Relaxed structures: Cmce BaB2Se6(001) on Pnma Ca3AsN(100)

3 cells of BaB2Se6(001) on 2 of Ca3AsN(100), with [1-10] along [001]; the film is strained by +0.7% and −3.0% in the plane and +0.8% along its normal. The learned potential PET-MAD placed the film on the substrate, for up to three pairs of terminations. DFT then relaxed up to 6 Å on each side of the interface, with the rest of the substrate held and the rest of the film rigid, and the same atoms of each slab alone.

The interface (28 As, 24 B, 12 Ba, 84 Ca, 28 N and 72 Se atoms), relaxed in r2SCAN+rVV10:
248
Lattice="6.6993 0 0 0 18.9917 0 0 0 56" pbc="T T F"
Ca 1.332 4.791 6.569
Ca 1.332 9.459 6.567
Ca 1.332 14.287 6.569
Ca 1.332 18.954 6.567
N 3.221 4.778 7.724
Ca 3.675 7.122 7.68
N 3.221 9.465 7.723
N 3.221 14.274 7.724
Ca 3.675 16.618 7.68
N 3.221 18.961 7.723
Ca 3.407 2.374 7.761
Ca 3.407 11.87 7.761
As 0.198 2.375 7.864
As 0.127 7.126 7.939
As 0.198 11.871 7.864
As 0.127 16.622 7.939
Ca 5.29 0.105 9.074
Ca 5.29 4.642 9.075
Ca 5.29 9.601 9.074
Ca 5.29 14.138 9.075
Ca 1.936 4.881 9.685
Ca 1.935 9.361 9.684
Ca 1.936 14.377 9.685
Ca 1.935 18.857 9.684
Ca 0.187 2.374 11.05
As 3.398 2.375 10.982
Ca 0.187 11.87 11.05
As 3.398 11.871 10.982
N 6.686 4.754 11.06
Ca 6.471 7.122 11.051
N 6.686 9.49 11.06
N 6.686 14.25 11.06
Ca 6.471 16.618 11.051
N 6.686 18.986 11.06
As 3.365 7.123 11.175
As 3.365 16.619 11.175
Ca 4.825 0.17 12.509
Ca 4.825 4.578 12.509
Ca 4.825 9.666 12.509
Ca 4.825 14.074 12.509
Ca 1.475 4.918 12.908
Ca 1.475 9.326 12.908
Ca 1.475 14.414 12.908
Ca 1.475 18.822 12.908
As 6.693 2.374 14.295
As 6.693 11.87 14.295
N 3.35 0 14.381
Ca 3.116 2.374 14.411
N 3.35 4.748 14.381
Ca 3.583 7.122 14.352
N 3.35 9.496 14.381
Ca 3.116 11.87 14.411
N 3.35 14.244 14.381
Ca 3.583 16.618 14.352
As 0.006 7.122 14.467
As 0.006 16.618 14.467
Ca 5.224 0.17 15.854
Ca 5.224 4.578 15.854
Ca 5.224 9.666 15.854
Ca 5.224 14.074 15.854
Ca 1.874 4.918 16.253
Ca 1.874 9.326 16.253
Ca 1.874 14.414 16.253
Ca 1.874 18.822 16.253
As 3.356 2.374 17.641
As 3.356 11.87 17.641
N 0 0 17.726
N 0 4.748 17.726
Ca 6.466 7.122 17.697
N 0 9.496 17.726
N 0 14.244 17.726
Ca 6.466 16.618 17.697
Ca 0.234 2.374 17.756
As 3.343 7.122 17.812
Ca 0.234 11.87 17.756
As 3.343 16.618 17.812
Ca 4.825 0.17 19.2
Ca 4.825 4.578 19.2
Ca 4.825 9.666 19.2
Ca 4.825 14.074 19.2
Ca 1.475 4.918 19.599
Ca 1.475 9.326 19.599
Ca 1.475 14.414 19.599
Ca 1.475 18.822 19.599
As 6.693 2.374 20.986
Ca 3.583 7.122 21.042
As 6.693 11.87 20.986
Ca 3.583 16.618 21.042
N 3.35 0 21.072
Ca 3.116 2.374 21.101
N 3.35 4.748 21.072
N 3.35 9.496 21.072
Ca 3.116 11.87 21.101
N 3.35 14.244 21.072
As 0.006 7.122 21.157
As 0.006 16.618 21.157
Ca 5.224 0.17 22.545
Ca 5.224 4.578 22.545
Ca 5.224 9.666 22.545
Ca 5.224 14.074 22.545
Ca 1.874 4.918 22.944
Ca 1.874 9.326 22.944
Ca 1.874 14.414 22.944
Ca 1.874 18.822 22.944
As 3.391 2.378 24.216
As 3.367 11.863 24.181
N 0.02 0.01 24.408
Ca 0.254 2.37 24.412
N 0.03 4.725 24.397
As 3.341 7.091 24.425
Ca 6.507 7.104 24.44
N 0.013 9.484 24.364
Ca 0.228 11.864 24.41
N 0.009 14.242 24.389
As 3.325 16.635 24.468
Ca 6.502 16.615 24.466
Ca 4.774 0.167 25.845
Ca 4.773 9.643 25.836
Ca 4.81 4.598 25.868
Ca 4.766 14.034 25.859
Ca 1.51 4.83 26.385
Ca 1.406 9.354 26.385
Ca 1.394 14.316 26.437
Ca 1.48 18.892 26.401
As 6.547 11.844 27.392
As 0.012 2.359 27.483
As 6.512 7.073 27.551
N 3.397 9.493 27.632
As 6.495 16.602 27.617
N 3.415 14.188 27.724
N 3.493 0.041 27.805
N 3.528 4.679 27.819
Ca 3.318 16.585 27.868
Ca 3.315 7.135 27.972
Ca 2.865 11.805 28.034
Ca 2.985 2.364 28.206
Ca 5.48 0.051 28.925
Ca 5.54 4.635 28.962
Ca 5.322 9.624 29.05
Ca 5.242 13.981 29.086
Se 4.018 11.657 30.671
Se 4.965 2.205 31.057
Se 3.355 8.358 31.095
Se 0.751 14.723 31.102
Se 0.394 18.001 31.214
Se 1.515 2.907 31.3
Se 3.779 15.479 31.434
Se 0.008 8.598 31.469
Se 4.444 5.308 31.647
B 3.138 10.272 31.905
B 6.618 2.153 32.321
B 0.229 16.274 32.322
Se 1.199 10.706 32.419
B 4.927 8.404 32.459
B 4.454 3.519 32.606
B 2.215 14.62 32.563
Ba 3.349 18.754 32.784
Ba 1.443 6.133 32.893
Ba 5.65 12.796 33.103
Se 0.087 0.362 33.223
Se 5.169 16.053 33.312
Se 2.705 3.031 33.463
Se 4.822 6.67 33.577
Se 2.36 12.926 33.59
Se 4.268 9.915 33.666
Se 6.029 3.374 33.901
Se 1.606 16.164 33.877
Se 4.086 0.597 36.253
Se 1.853 6.927 36.253
Se 6.319 13.258 36.253
Se 0.924 0.147 36.739
Se 2.457 3.822 36.749
Se 5.39 6.478 36.739
Se 0.224 10.153 36.749
Se 3.157 12.808 36.739
Se 4.691 16.483 36.749
B 2.612 0.703 37.708
Ba 5.857 3.145 37.718
B 2.412 5.589 37.731
B 0.379 7.034 37.708
Ba 3.624 9.475 37.718
B 0.179 11.92 37.731
B 4.845 13.365 37.708
Ba 1.391 15.806 37.718
B 4.645 18.25 37.731
Se 2.569 2.467 38.698
Se 4.095 6.158 38.702
Se 0.336 8.797 38.698
Se 1.862 12.489 38.702
Se 4.802 15.128 38.698
Se 6.328 18.82 38.702
Se 0.933 5.693 39.183
Se 5.4 12.024 39.183
Se 3.167 18.354 39.183
Se 5.403 2.519 41.449
Se 3.17 8.849 41.449
Se 0.937 15.18 41.449
Se 1.861 2.992 41.932
Se 4.805 5.626 41.935
Se 6.327 9.322 41.932
Se 2.572 11.957 41.935
Se 4.094 15.653 41.932
Se 0.339 18.287 41.935
B 0.18 2.419 42.905
B 4.845 3.862 42.923
Ba 1.389 6.313 42.915
B 4.646 8.75 42.905
B 2.612 10.192 42.923
Ba 5.856 12.644 42.915
B 2.413 15.08 42.905
B 0.379 16.523 42.923
Ba 3.622 18.974 42.915
Se 0.227 0.65 43.884
Se 3.16 3.304 43.897
Se 4.693 6.981 43.884
Se 0.927 9.635 43.897
Se 2.46 13.311 43.884
Se 5.393 15.966 43.897
Se 6.316 3.758 44.381
Se 4.083 10.088 44.381
Se 1.85 16.419 44.381
Se 3.976 0.448 46.582
Se 1.743 6.779 46.582
Se 6.209 13.109 46.582
Se 0.826 0.183 47.171
Se 2.544 3.71 47.17
Se 5.292 6.514 47.171
Se 0.311 10.041 47.17
Se 3.059 12.845 47.171
Se 4.777 16.372 47.17
Ba 5.838 3.081 47.804
Ba 3.605 9.412 47.804
Ba 1.372 15.742 47.804
B 2.568 0.603 48.109
B 2.356 5.497 48.106
B 0.335 6.934 48.109
B 0.123 11.828 48.106
B 4.801 13.265 48.109
B 4.59 18.159 48.106
Se 2.698 2.352 49.119
Se 3.957 6.212 49.116
Se 0.465 8.683 49.119
Se 1.724 12.543 49.116
Se 4.931 15.013 49.119
Se 6.19 18.873 49.116
Se 0.85 5.517 49.505
Se 5.317 11.848 49.505
Se 3.083 18.178 49.505

The strained slab of Cmce BaB2Se6(001) alone (24 B, 12 Ba and 72 Se atoms), relaxed in r2SCAN+rVV10:
108
Lattice="6.6993 0 0 0 18.9917 0 0 0 32" pbc="T T F"
Se 5.423 2.24 6.829
Se 3.19 8.57 6.828
Se 0.96 14.901 6.828
Se 1.847 2.921 7.208
Se 5.022 5.415 7.207
Se 6.313 9.25 7.207
Se 2.789 11.745 7.207
Se 4.083 15.579 7.208
Se 0.559 18.076 7.208
B 0.233 2.233 8.223
B 4.915 3.662 8.223
B 4.699 8.562 8.223
B 2.682 9.992 8.223
B 2.468 14.893 8.224
B 0.452 16.323 8.223
Ba 1.483 6.146 8.498
Ba 5.951 12.476 8.497
Ba 3.72 18.806 8.499
Se 0.413 0.442 9.157
Se 3.171 3.233 9.16
Se 4.876 6.771 9.157
Se 0.937 9.563 9.16
Se 2.645 13.101 9.157
Se 5.407 15.893 9.161
Se 6.344 3.541 9.741
Se 4.11 9.871 9.74
Se 1.88 16.202 9.741
Se 4.192 0.485 11.937
Se 1.959 6.815 11.937
Se 6.425 13.146 11.937
Se 1.03 0.035 12.423
Se 2.563 3.71 12.433
Se 5.496 6.365 12.423
Se 0.33 10.04 12.433
Se 3.263 12.696 12.423
Se 4.797 16.371 12.433
B 2.718 0.591 13.392
Ba 5.963 3.033 13.402
B 2.518 5.477 13.415
B 0.485 6.922 13.392
Ba 3.73 9.363 13.402
B 0.285 11.807 13.415
B 4.951 13.252 13.392
Ba 1.497 15.694 13.402
B 4.751 18.138 13.415
Se 2.675 2.354 14.382
Se 4.201 6.046 14.386
Se 0.442 8.685 14.382
Se 1.968 12.377 14.386
Se 4.908 15.015 14.382
Se 6.434 18.707 14.386
Se 1.04 5.58 14.867
Se 5.506 11.911 14.867
Se 3.273 18.242 14.867
Se 5.509 2.406 17.133
Se 3.276 8.737 17.133
Se 1.043 15.067 17.133
Se 1.967 2.88 17.616
Se 4.911 5.514 17.619
Se 6.433 9.21 17.616
Se 2.678 11.844 17.619
Se 4.2 15.541 17.616
Se 0.445 18.175 17.619
B 0.286 2.307 18.589
B 4.951 3.749 18.607
Ba 1.495 6.201 18.599
B 4.752 8.637 18.589
B 2.718 10.08 18.607
Ba 5.962 12.531 18.599
B 2.519 14.968 18.589
B 0.485 16.41 18.607
Ba 3.729 18.862 18.599
Se 0.333 0.538 19.568
Se 3.266 3.192 19.581
Se 4.799 6.868 19.568
Se 1.033 9.523 19.581
Se 2.566 13.199 19.568
Se 5.499 15.853 19.581
Se 6.422 3.645 20.065
Se 4.189 9.976 20.065
Se 1.956 16.306 20.065
Se 4.082 0.336 22.266
Se 1.849 6.666 22.266
Se 6.315 12.997 22.266
Se 0.932 0.071 22.855
Se 2.65 3.598 22.854
Se 5.398 6.402 22.855
Se 0.417 9.929 22.854
Se 3.165 12.732 22.855
Se 4.883 16.259 22.854
Ba 5.944 2.969 23.488
Ba 3.711 9.299 23.488
Ba 1.478 15.63 23.488
B 2.674 0.491 23.793
B 2.463 5.385 23.79
B 0.441 6.822 23.793
B 0.229 11.716 23.79
B 4.907 13.152 23.793
B 4.696 18.046 23.79
Se 2.804 2.24 24.803
Se 4.063 6.099 24.8
Se 0.571 8.57 24.803
Se 1.83 12.43 24.8
Se 5.037 14.901 24.803
Se 6.296 18.761 24.8
Se 0.956 5.405 25.189
Se 5.423 11.735 25.189
Se 3.19 18.066 25.189

The interface (28 As, 24 B, 12 Ba, 84 Ca, 28 N and 72 Se atoms), relaxed in r2SCAN+rVV10:
248
Lattice="6.6993 0 0 0 18.9917 0 0 0 56" pbc="T T F"
Ca 5.583 0.003 6.502
Ca 5.583 9.498 6.502
Ca 1.184 4.774 6.588
Ca 1.184 14.27 6.588
N 3.674 9.48 7.646
N 3.674 18.976 7.646
Ca 3.209 2.331 7.681
N 3.094 4.74 7.715
Ca 3.469 7.116 7.714
Ca 3.209 11.827 7.681
N 3.094 14.236 7.715
Ca 3.469 16.612 7.714
As 0.074 2.322 7.908
As 0.004 7.116 7.934
As 0.074 11.818 7.908
As 0.004 16.611 7.934
Ca 5.177 4.609 9.103
Ca 5.177 14.105 9.103
Ca 1.653 9.379 9.308
Ca 1.653 18.874 9.308
Ca 4.991 0.146 9.512
Ca 4.991 9.642 9.512
Ca 1.873 4.861 9.694
Ca 1.873 14.357 9.694
As 3.349 2.382 11.003
Ca 6.502 7.112 11.049
As 3.349 11.878 11.003
Ca 6.502 16.608 11.049
Ca 0.226 2.372 11.088
N 6.664 4.746 11.092
As 3.325 7.176 11.123
N 0.008 9.489 11.107
Ca 0.226 11.868 11.088
N 6.664 14.241 11.092
As 3.325 16.672 11.123
N 0.008 18.985 11.107
Ca 4.825 0.17 12.536
Ca 4.825 4.578 12.536
Ca 4.825 9.666 12.536
Ca 4.825 14.074 12.536
Ca 1.475 4.918 12.935
Ca 1.475 9.326 12.935
Ca 1.475 14.414 12.935
Ca 1.475 18.822 12.935
As 6.693 2.374 14.322
As 6.693 11.87 14.322
N 3.35 0 14.408
Ca 3.116 2.374 14.437
N 3.35 4.748 14.408
Ca 3.583 7.122 14.379
N 3.35 9.496 14.408
Ca 3.116 11.87 14.437
N 3.35 14.244 14.408
Ca 3.583 16.618 14.379
As 0.006 7.122 14.494
As 0.006 16.618 14.494
Ca 5.224 0.17 15.881
Ca 5.224 4.578 15.881
Ca 5.224 9.666 15.881
Ca 5.224 14.074 15.881
Ca 1.874 4.918 16.28
Ca 1.874 9.326 16.28
Ca 1.874 14.414 16.28
Ca 1.874 18.822 16.28
As 3.356 2.374 17.667
Ca 6.466 7.122 17.724
As 3.356 11.87 17.667
Ca 6.466 16.618 17.724
N 0 0 17.753
Ca 0.234 2.374 17.782
N 0 4.748 17.753
As 3.343 7.122 17.839
N 0 9.496 17.753
Ca 0.234 11.87 17.782
N 0 14.244 17.753
As 3.343 16.618 17.839
Ca 4.825 0.17 19.226
Ca 4.825 4.578 19.226
Ca 4.825 9.666 19.226
Ca 4.825 14.074 19.226
Ca 1.475 4.918 19.625
Ca 1.475 9.326 19.625
Ca 1.475 14.414 19.625
Ca 1.475 18.822 19.625
As 6.693 2.374 21.012
As 6.693 11.87 21.012
N 3.35 0 21.098
Ca 3.116 2.374 21.128
N 3.35 4.748 21.098
Ca 3.583 7.122 21.069
N 3.35 9.496 21.098
Ca 3.116 11.87 21.128
N 3.35 14.244 21.098
Ca 3.583 16.618 21.069
As 0.006 7.122 21.184
As 0.006 16.618 21.184
Ca 5.224 0.17 22.571
Ca 5.224 4.578 22.571
Ca 5.224 9.666 22.571
Ca 5.224 14.074 22.571
Ca 1.874 4.918 22.97
Ca 1.874 9.326 22.97
Ca 1.874 14.414 22.97
Ca 1.874 18.822 22.97
As 3.364 11.821 24.279
As 3.4 2.333 24.352
N 0.046 4.727 24.409
Ca 6.496 7.111 24.435
N 6.687 9.492 24.374
Ca 0.177 11.867 24.444
N 0.029 14.219 24.423
N 0.006 18.989 24.419
Ca 0.18 2.373 24.462
As 3.355 7.106 24.459
As 3.358 16.612 24.507
Ca 6.504 16.592 24.495
Ca 4.885 4.654 25.895
Ca 4.838 14.014 25.914
Ca 1.635 9.399 26.045
Ca 1.713 18.908 26.063
Ca 5.028 0.065 26.248
Ca 4.937 9.616 26.185
Ca 1.614 4.82 26.406
Ca 1.547 14.249 26.461
As 0.076 2.363 27.544
As 6.606 7.089 27.488
As 6.625 11.817 27.519
As 6.65 16.634 27.6
N 3.051 9.473 27.745
N 3.659 4.711 27.85
N 3.584 14.176 27.843
N 3.068 18.976 27.893
Ca 3.502 7.172 28.029
Ca 3.433 16.597 27.954
Ca 3.34 2.354 28.112
Ca 3.188 11.771 28.29
Ca 5.65 4.708 29.003
Ca 1.096 0.006 29.092
Ca 0.975 9.353 29.057
Ca 5.551 14.197 29.071
Se 2.852 7.605 31.037
Se 2.016 11.009 31.044
Se 4.79 1.514 31.106
Se 0.876 14.147 31.339
Se 1.298 2.37 31.355
Se 6.092 8.048 31.425
Se 0.26 17.409 31.404
Se 4.258 4.65 31.647
Se 3.9 15.008 31.587
B 2.326 9.37 32.124
B 6.417 1.567 32.393
B 4.348 7.752 32.45
B 0.305 15.683 32.539
B 4.296 2.865 32.603
B 2.433 14.133 32.815
Ba 1.073 5.457 32.965
Ba 6.072 11.827 33.039
Ba 3.424 18.082 32.969
Se 0.732 8.756 33.302
Se 0.034 18.811 33.35
Se 2.542 2.413 33.478
Se 5.284 15.328 33.506
Se 4.423 6.054 33.585
Se 3.825 9.341 33.599
Se 2.922 12.529 33.797
Se 5.812 2.775 33.986
Se 1.664 15.617 34.082
Se 1.556 6.166 36.326
Se 6.023 12.497 36.326
Se 3.79 18.827 36.326
Se 2.161 3.061 36.822
Se 5.094 5.716 36.811
Se 6.627 9.392 36.822
Se 2.861 12.047 36.811
Se 4.394 15.722 36.822
Se 0.628 18.377 36.811
Ba 5.561 2.384 37.791
B 2.115 4.828 37.804
B 0.083 6.273 37.78
Ba 3.328 8.714 37.791
B 6.582 11.158 37.804
B 4.549 12.603 37.78
Ba 1.095 15.045 37.791
B 4.349 17.489 37.804
B 2.316 18.934 37.78
Se 2.273 1.705 38.771
Se 3.799 5.397 38.775
Se 0.04 8.036 38.771
Se 1.566 11.728 38.775
Se 4.506 14.366 38.771
Se 6.032 18.058 38.775
Se 0.637 4.932 39.256
Se 5.103 11.262 39.256
Se 2.87 17.593 39.256
Se 5.107 1.757 41.522
Se 2.874 8.088 41.522
Se 0.64 14.418 41.522
Se 1.564 2.231 42.005
Se 4.509 4.865 42.008
Se 6.031 8.561 42.005
Se 2.275 11.195 42.008
Se 3.797 14.892 42.005
Se 0.042 17.526 42.008
B 6.583 1.658 42.977
B 4.548 3.1 42.995
Ba 1.093 5.552 42.988
B 4.349 7.989 42.977
B 2.315 9.431 42.995
Ba 5.559 11.882 42.988
B 2.116 14.319 42.977
B 0.082 15.761 42.995
Ba 3.326 18.213 42.988
Se 2.863 2.543 43.969
Se 4.396 6.219 43.956
Se 0.63 8.874 43.969
Se 2.163 12.55 43.956
Se 5.096 15.204 43.969
Se 6.63 18.881 43.956
Se 6.02 2.996 44.453
Se 3.787 9.327 44.453
Se 1.553 15.657 44.453
Se 1.446 6.017 46.655
Se 5.912 12.348 46.655
Se 3.679 18.678 46.655
Se 2.248 2.949 47.242
Se 4.995 5.753 47.243
Se 0.014 9.28 47.242
Se 2.762 12.083 47.243
Se 4.481 15.61 47.242
Se 0.529 18.414 47.243
Ba 5.542 2.32 47.876
Ba 3.309 8.65 47.876
Ba 1.076 14.981 47.876
B 2.06 4.736 48.179
B 0.039 6.173 48.182
B 6.526 11.067 48.179
B 4.505 12.503 48.182
B 4.293 17.397 48.179
B 2.272 18.834 48.182
Se 2.402 1.591 49.192
Se 3.661 5.451 49.188
Se 0.169 7.922 49.192
Se 1.428 11.781 49.188
Se 4.635 14.252 49.192
Se 5.894 18.112 49.188
Se 0.554 4.756 49.577
Se 5.02 11.086 49.577
Se 2.787 17.417 49.577
